Relaxed structures from a DFT study of AlCl3 adsorbed on Ir(111)

They can include metastable forms and reference structures, such as a clean host or a free molecule. Learned potentials proposed many of the starting structures, and made any amorphous part.

A slab (AlCl3Ir96), relaxed in rev-vdW-DF2 with the first 64 atoms held:
100
Lattice="10.9144 0 0 -5.4572 9.4522 0 0 0 27.5" pbc="T T F"
Ir 1.364 0.788 6
Ir 4.093 0.788 6
Ir 6.822 0.788 6
Ir 9.55 0.788 6
Ir 0 3.151 6
Ir 2.729 3.151 6
Ir 5.457 3.151 6
Ir 8.186 3.151 6
Ir -1.364 5.514 6
Ir 1.364 5.514 6
Ir 4.093 5.514 6
Ir 6.822 5.514 6
Ir -2.729 7.877 6
Ir 0 7.877 6
Ir 2.729 7.877 6
Ir 5.457 7.877 6
Ir 0 0 8.228
Ir 2.729 0 8.228
Ir 5.457 0 8.228
Ir 8.186 0 8.228
Ir -1.364 2.363 8.228
Ir 1.364 2.363 8.228
Ir 4.093 2.363 8.228
Ir 6.822 2.363 8.228
Ir -2.729 4.726 8.228
Ir 0 4.726 8.228
Ir 2.729 4.726 8.228
Ir 5.457 4.726 8.228
Ir -4.093 7.089 8.228
Ir -1.364 7.089 8.228
Ir 1.364 7.089 8.228
Ir 4.093 7.089 8.228
Ir 0 1.575 10.456
Ir 2.729 1.575 10.456
Ir 5.457 1.575 10.456
Ir 8.186 1.575 10.456
Ir -1.364 3.938 10.456
Ir 1.364 3.938 10.456
Ir 4.093 3.938 10.456
Ir 6.822 3.938 10.456
Ir -2.729 6.301 10.456
Ir 0 6.301 10.456
Ir 2.729 6.301 10.456
Ir 5.457 6.301 10.456
Ir -4.093 8.665 10.456
Ir -1.364 8.665 10.456
Ir 1.364 8.665 10.456
Ir 4.093 8.665 10.456
Ir 1.364 0.788 12.684
Ir 4.093 0.788 12.684
Ir 6.822 0.788 12.684
Ir 9.55 0.788 12.684
Ir 0 3.151 12.684
Ir 2.729 3.151 12.684
Ir 5.457 3.151 12.684
Ir 8.186 3.151 12.684
Ir -1.364 5.514 12.684
Ir 1.364 5.514 12.684
Ir 4.093 5.514 12.684
Ir 6.822 5.514 12.684
Ir -2.729 7.877 12.684
Ir 0 7.877 12.684
Ir 2.729 7.877 12.684
Ir 5.457 7.877 12.684
Ir 0.004 0.005 14.898
Ir 2.733 0.005 14.899
Ir -1.355 2.367 14.894
Ir 1.371 2.362 14.881
Ir 4.094 2.366 14.892
Ir 6.826 2.362 14.896
Ir -2.716 4.723 14.898
Ir 0.012 4.732 14.924
Ir 2.726 4.73 14.925
Ir 5.452 4.722 14.899
Ir -4.09 7.09 14.892
Ir -1.351 7.082 14.916
Ir 4.087 7.08 14.913
Ir 0.006 9.444 14.894
Ir 2.731 9.444 14.892
Ir 1.37 7.067 14.961
Ir 0.013 1.572 17.078
Ir 2.739 1.57 17.076
Ir 5.471 1.571 17.078
Ir 8.197 1.571 17.08
Ir -1.375 3.911 17.076
Ir 1.377 3.907 17.127
Ir 4.126 3.908 17.078
Ir 6.834 3.93 17.079
Ir -2.747 6.298 17.068
Ir 5.497 6.298 17.067
Ir -4.083 8.665 17.077
Ir -1.364 8.687 17.073
Ir 1.376 8.699 17.078
Ir 4.113 8.685 17.071
Ir -0.029 6.314 17.158
Ir 2.778 6.313 17.155
Al 1.375 4.695 19.44
Cl -0.291 6.224 19.613
Cl 3.048 6.218 19.609
Cl 1.375 3.418 21.117

A slab (AlCl3Ir96), relaxed in rev-vdW-DF2 with the first 64 atoms held:
100
Lattice="10.9144 0 0 -5.4572 9.4522 0 0 0 27.5" pbc="T T F"
Ir 1.364 0.788 6
Ir 4.093 0.788 6
Ir 6.822 0.788 6
Ir 9.55 0.788 6
Ir 0 3.151 6
Ir 2.729 3.151 6
Ir 5.457 3.151 6
Ir 8.186 3.151 6
Ir -1.364 5.514 6
Ir 1.364 5.514 6
Ir 4.093 5.514 6
Ir 6.822 5.514 6
Ir -2.729 7.877 6
Ir 0 7.877 6
Ir 2.729 7.877 6
Ir 5.457 7.877 6
Ir 0 0 8.228
Ir 2.729 0 8.228
Ir 5.457 0 8.228
Ir 8.186 0 8.228
Ir -1.364 2.363 8.228
Ir 1.364 2.363 8.228
Ir 4.093 2.363 8.228
Ir 6.822 2.363 8.228
Ir -2.729 4.726 8.228
Ir 0 4.726 8.228
Ir 2.729 4.726 8.228
Ir 5.457 4.726 8.228
Ir -4.093 7.089 8.228
Ir -1.364 7.089 8.228
Ir 1.364 7.089 8.228
Ir 4.093 7.089 8.228
Ir 0 1.575 10.456
Ir 2.729 1.575 10.456
Ir 5.457 1.575 10.456
Ir 8.186 1.575 10.456
Ir -1.364 3.938 10.456
Ir 1.364 3.938 10.456
Ir 4.093 3.938 10.456
Ir 6.822 3.938 10.456
Ir -2.729 6.301 10.456
Ir 0 6.301 10.456
Ir 2.729 6.301 10.456
Ir 5.457 6.301 10.456
Ir -4.093 8.665 10.456
Ir -1.364 8.665 10.456
Ir 1.364 8.665 10.456
Ir 4.093 8.665 10.456
Ir 1.364 0.788 12.684
Ir 4.093 0.788 12.684
Ir 6.822 0.788 12.684
Ir 9.55 0.788 12.684
Ir 0 3.151 12.684
Ir 2.729 3.151 12.684
Ir 5.457 3.151 12.684
Ir 8.186 3.151 12.684
Ir -1.364 5.514 12.684
Ir 1.364 5.514 12.684
Ir 4.093 5.514 12.684
Ir 6.822 5.514 12.684
Ir -2.729 7.877 12.684
Ir 0 7.877 12.684
Ir 2.729 7.877 12.684
Ir 5.457 7.877 12.684
Ir 5.462 0.021 14.935
Ir 8.187 0.002 14.906
Ir -1.364 2.362 14.894
Ir 1.366 2.361 14.897
Ir 4.105 2.36 14.909
Ir 6.821 2.353 14.904
Ir -2.721 4.728 14.879
Ir -0.002 4.724 14.899
Ir 2.739 4.725 14.894
Ir 5.465 4.718 14.907
Ir -1.366 7.087 14.899
Ir 1.366 7.093 14.897
Ir 4.108 7.077 14.926
Ir 6.808 7.071 14.932
Ir -2.725 9.447 14.897
Ir 5.459 9.442 14.898
Ir 0.01 1.569 17.078
Ir 2.712 1.561 17.076
Ir 8.218 1.559 17.079
Ir -1.342 3.934 17.079
Ir 1.371 3.932 17.077
Ir 4.062 3.938 17.058
Ir 6.871 3.928 17.069
Ir -2.694 6.298 17.078
Ir 0.01 6.297 17.08
Ir 2.713 6.296 17.075
Ir -1.364 8.648 17.079
Ir 1.38 8.648 17.085
Ir -4.08 8.668 17.081
Ir 4.1 8.67 17.084
Ir 5.458 1.572 17.167
Ir 5.462 6.288 17.173
Al 6.555 3.924 19.462
Cl 5.345 1.986 19.645
Cl 5.364 5.879 19.642
Cl 7.953 3.921 21.041

A slab (AlCl3Ir96), relaxed in rev-vdW-DF2 with the first 64 atoms held:
100
Lattice="10.9144 0 0 -5.4572 9.4522 0 0 0 27.5" pbc="T T F"
Ir 1.364 0.788 6
Ir 4.093 0.788 6
Ir 6.822 0.788 6
Ir 9.55 0.788 6
Ir 0 3.151 6
Ir 2.729 3.151 6
Ir 5.457 3.151 6
Ir 8.186 3.151 6
Ir -1.364 5.514 6
Ir 1.364 5.514 6
Ir 4.093 5.514 6
Ir 6.822 5.514 6
Ir -2.729 7.877 6
Ir 0 7.877 6
Ir 2.729 7.877 6
Ir 5.457 7.877 6
Ir 0 0 8.228
Ir 2.729 0 8.228
Ir 5.457 0 8.228
Ir 8.186 0 8.228
Ir -1.364 2.363 8.228
Ir 1.364 2.363 8.228
Ir 4.093 2.363 8.228
Ir 6.822 2.363 8.228
Ir -2.729 4.726 8.228
Ir 0 4.726 8.228
Ir 2.729 4.726 8.228
Ir 5.457 4.726 8.228
Ir -4.093 7.089 8.228
Ir -1.364 7.089 8.228
Ir 1.364 7.089 8.228
Ir 4.093 7.089 8.228
Ir 0 1.575 10.456
Ir 2.729 1.575 10.456
Ir 5.457 1.575 10.456
Ir 8.186 1.575 10.456
Ir -1.364 3.938 10.456
Ir 1.364 3.938 10.456
Ir 4.093 3.938 10.456
Ir 6.822 3.938 10.456
Ir -2.729 6.301 10.456
Ir 0 6.301 10.456
Ir 2.729 6.301 10.456
Ir 5.457 6.301 10.456
Ir -4.093 8.665 10.456
Ir -1.364 8.665 10.456
Ir 1.364 8.665 10.456
Ir 4.093 8.665 10.456
Ir 1.364 0.788 12.684
Ir 4.093 0.788 12.684
Ir 6.822 0.788 12.684
Ir 9.55 0.788 12.684
Ir 0 3.151 12.684
Ir 2.729 3.151 12.684
Ir 5.457 3.151 12.684
Ir 8.186 3.151 12.684
Ir -1.364 5.514 12.684
Ir 1.364 5.514 12.684
Ir 4.093 5.514 12.684
Ir 6.822 5.514 12.684
Ir -2.729 7.877 12.684
Ir 0 7.877 12.684
Ir 2.729 7.877 12.684
Ir 5.457 7.877 12.684
Ir 8.197 0.001 14.89
Ir 1.358 2.348 14.924
Ir -1.352 2.351 14.913
Ir 4.093 2.357 14.895
Ir 6.831 2.356 14.899
Ir -2.726 4.723 14.892
Ir 0.008 4.721 14.891
Ir 2.735 4.728 14.899
Ir 5.461 4.733 14.895
Ir -4.091 7.099 14.911
Ir -1.361 7.091 14.894
Ir 1.374 7.09 14.895
Ir 4.105 7.093 14.89
Ir -2.739 9.445 14.924
Ir 0.007 9.449 14.899
Ir -5.449 9.451 14.96
Ir 2.772 1.586 17.076
Ir 5.469 1.573 17.079
Ir 8.166 1.572 17.072
Ir 4.108 3.932 17.08
Ir 6.831 3.933 17.076
Ir -1.36 3.959 17.065
Ir 1.39 3.957 17.072
Ir -2.7 6.272 17.066
Ir 0.017 6.297 17.078
Ir 2.74 6.298 17.08
Ir 5.457 6.269 17.07
Ir 4.077 8.645 17.132
Ir -1.321 8.659 17.074
Ir 1.379 8.655 17.078
Ir 0.009 1.616 17.159
Ir -4.04 8.633 17.159
Al 4.797 9.039 19.436
Cl -0.196 1.797 19.614
Cl -3.964 8.358 19.61
Cl 3.693 8.387 21.11

A slab (AlCl3Ir96), relaxed in rev-vdW-DF2 with the first 64 atoms held:
100
Lattice="10.9144 0 0 -5.4572 9.4522 0 0 0 27.5" pbc="T T F"
Ir 1.364 0.788 6
Ir 4.093 0.788 6
Ir 6.822 0.788 6
Ir 9.55 0.788 6
Ir 0 3.151 6
Ir 2.729 3.151 6
Ir 5.457 3.151 6
Ir 8.186 3.151 6
Ir -1.364 5.514 6
Ir 1.364 5.514 6
Ir 4.093 5.514 6
Ir 6.822 5.514 6
Ir -2.729 7.877 6
Ir 0 7.877 6
Ir 2.729 7.877 6
Ir 5.457 7.877 6
Ir 0 0 8.228
Ir 2.729 0 8.228
Ir 5.457 0 8.228
Ir 8.186 0 8.228
Ir -1.364 2.363 8.228
Ir 1.364 2.363 8.228
Ir 4.093 2.363 8.228
Ir 6.822 2.363 8.228
Ir -2.729 4.726 8.228
Ir 0 4.726 8.228
Ir 2.729 4.726 8.228
Ir 5.457 4.726 8.228
Ir -4.093 7.089 8.228
Ir -1.364 7.089 8.228
Ir 1.364 7.089 8.228
Ir 4.093 7.089 8.228
Ir 0 1.575 10.456
Ir 2.729 1.575 10.456
Ir 5.457 1.575 10.456
Ir 8.186 1.575 10.456
Ir -1.364 3.938 10.456
Ir 1.364 3.938 10.456
Ir 4.093 3.938 10.456
Ir 6.822 3.938 10.456
Ir -2.729 6.301 10.456
Ir 0 6.301 10.456
Ir 2.729 6.301 10.456
Ir 5.457 6.301 10.456
Ir -4.093 8.665 10.456
Ir -1.364 8.665 10.456
Ir 1.364 8.665 10.456
Ir 4.093 8.665 10.456
Ir 1.364 0.788 12.684
Ir 4.093 0.788 12.684
Ir 6.822 0.788 12.684
Ir 9.55 0.788 12.684
Ir 0 3.151 12.684
Ir 2.729 3.151 12.684
Ir 5.457 3.151 12.684
Ir 8.186 3.151 12.684
Ir -1.364 5.514 12.684
Ir 1.364 5.514 12.684
Ir 4.093 5.514 12.684
Ir 6.822 5.514 12.684
Ir -2.729 7.877 12.684
Ir 0 7.877 12.684
Ir 2.729 7.877 12.684
Ir 5.457 7.877 12.684
Ir 0.001 0.006 14.908
Ir -1.341 2.349 14.937
Ir 1.364 2.356 14.91
Ir 4.095 2.353 14.892
Ir 6.831 2.358 14.896
Ir -2.719 4.728 14.9
Ir 0.003 4.725 14.897
Ir 2.734 4.725 14.895
Ir 5.466 4.73 14.899
Ir -4.082 7.08 14.879
Ir -1.362 7.109 14.929
Ir 1.364 7.091 14.9
Ir 4.101 7.09 14.895
Ir -2.731 9.449 14.906
Ir -0.011 9.443 14.926
Ir 2.737 9.451 14.904
Ir 2.764 1.604 17.059
Ir 5.482 1.59 17.073
Ir 8.184 1.568 17.085
Ir -1.357 3.948 17.082
Ir 4.109 3.936 17.076
Ir 6.833 3.934 17.083
Ir 1.384 3.957 17.071
Ir -2.724 6.275 17.076
Ir 0.02 6.287 17.082
Ir 2.74 6.296 17.084
Ir 5.467 6.286 17.076
Ir -4.103 8.625 17.072
Ir 4.084 8.647 17.077
Ir 1.39 8.656 17.083
Ir 0.018 1.576 17.17
Ir -1.356 8.668 17.173
Al -3.926 8.896 19.464
Cl 0.458 1.465 19.641
Cl -1.639 8.957 19.644
Cl 6.281 7.685 21.038

A slab (AlCl3Ir96), relaxed in rev-vdW-DF2 with the first 64 atoms held:
100
Lattice="10.9144 0 0 -5.4572 9.4522 0 0 0 27.5" pbc="T T F"
Ir 1.364 0.788 6
Ir 4.093 0.788 6
Ir 6.822 0.788 6
Ir 9.55 0.788 6
Ir 0 3.151 6
Ir 2.729 3.151 6
Ir 5.457 3.151 6
Ir 8.186 3.151 6
Ir -1.364 5.514 6
Ir 1.364 5.514 6
Ir 4.093 5.514 6
Ir 6.822 5.514 6
Ir -2.729 7.877 6
Ir 0 7.877 6
Ir 2.729 7.877 6
Ir 5.457 7.877 6
Ir 0 0 8.228
Ir 2.729 0 8.228
Ir 5.457 0 8.228
Ir 8.186 0 8.228
Ir -1.364 2.363 8.228
Ir 1.364 2.363 8.228
Ir 4.093 2.363 8.228
Ir 6.822 2.363 8.228
Ir -2.729 4.726 8.228
Ir 0 4.726 8.228
Ir 2.729 4.726 8.228
Ir 5.457 4.726 8.228
Ir -4.093 7.089 8.228
Ir -1.364 7.089 8.228
Ir 1.364 7.089 8.228
Ir 4.093 7.089 8.228
Ir 0 1.575 10.456
Ir 2.729 1.575 10.456
Ir 5.457 1.575 10.456
Ir 8.186 1.575 10.456
Ir -1.364 3.938 10.456
Ir 1.364 3.938 10.456
Ir 4.093 3.938 10.456
Ir 6.822 3.938 10.456
Ir -2.729 6.301 10.456
Ir 0 6.301 10.456
Ir 2.729 6.301 10.456
Ir 5.457 6.301 10.456
Ir -4.093 8.665 10.456
Ir -1.364 8.665 10.456
Ir 1.364 8.665 10.456
Ir 4.093 8.665 10.456
Ir 1.364 0.788 12.684
Ir 4.093 0.788 12.684
Ir 6.822 0.788 12.684
Ir 9.55 0.788 12.684
Ir 0 3.151 12.684
Ir 2.729 3.151 12.684
Ir 5.457 3.151 12.684
Ir 8.186 3.151 12.684
Ir -1.364 5.514 12.684
Ir 1.364 5.514 12.684
Ir 4.093 5.514 12.684
Ir 6.822 5.514 12.684
Ir -2.729 7.877 12.684
Ir 0 7.877 12.684
Ir 2.729 7.877 12.684
Ir 5.457 7.877 12.684
Ir 5.457 0.018 14.942
Ir -1.359 2.36 14.894
Ir 1.375 2.363 14.898
Ir 4.108 2.363 14.92
Ir 6.821 2.353 14.886
Ir -2.72 4.731 14.886
Ir 0.002 4.729 14.897
Ir 2.731 4.73 14.886
Ir 5.464 4.722 14.898
Ir -4.085 7.076 14.92
Ir -1.38 7.08 14.942
Ir 1.358 7.093 14.904
Ir 4.091 7.085 14.887
Ir -5.452 9.443 14.898
Ir -2.723 9.449 14.906
Ir 2.727 9.449 14.897
Ir 6.866 3.912 17.029
Ir 0.017 1.565 17.077
Ir 2.723 1.568 17.085
Ir 8.226 1.559 17.067
Ir -1.33 3.912 17.067
Ir 1.38 3.933 17.08
Ir 4.074 3.952 17.098
Ir 0.023 6.293 17.086
Ir 2.725 6.304 17.076
Ir 5.436 6.311 17.097
Ir 1.383 8.649 17.086
Ir -4.09 8.673 17.085
Ir -1.361 8.663 17.09
Ir 4.105 8.654 17.08
Ir 5.478 1.573 17.179
Ir -2.716 6.284 17.179
Al 5.706 4.58 19.195
Cl 5.729 2.187 19.578
Cl -3.124 5.759 19.578
Cl 4.578 5.233 20.858
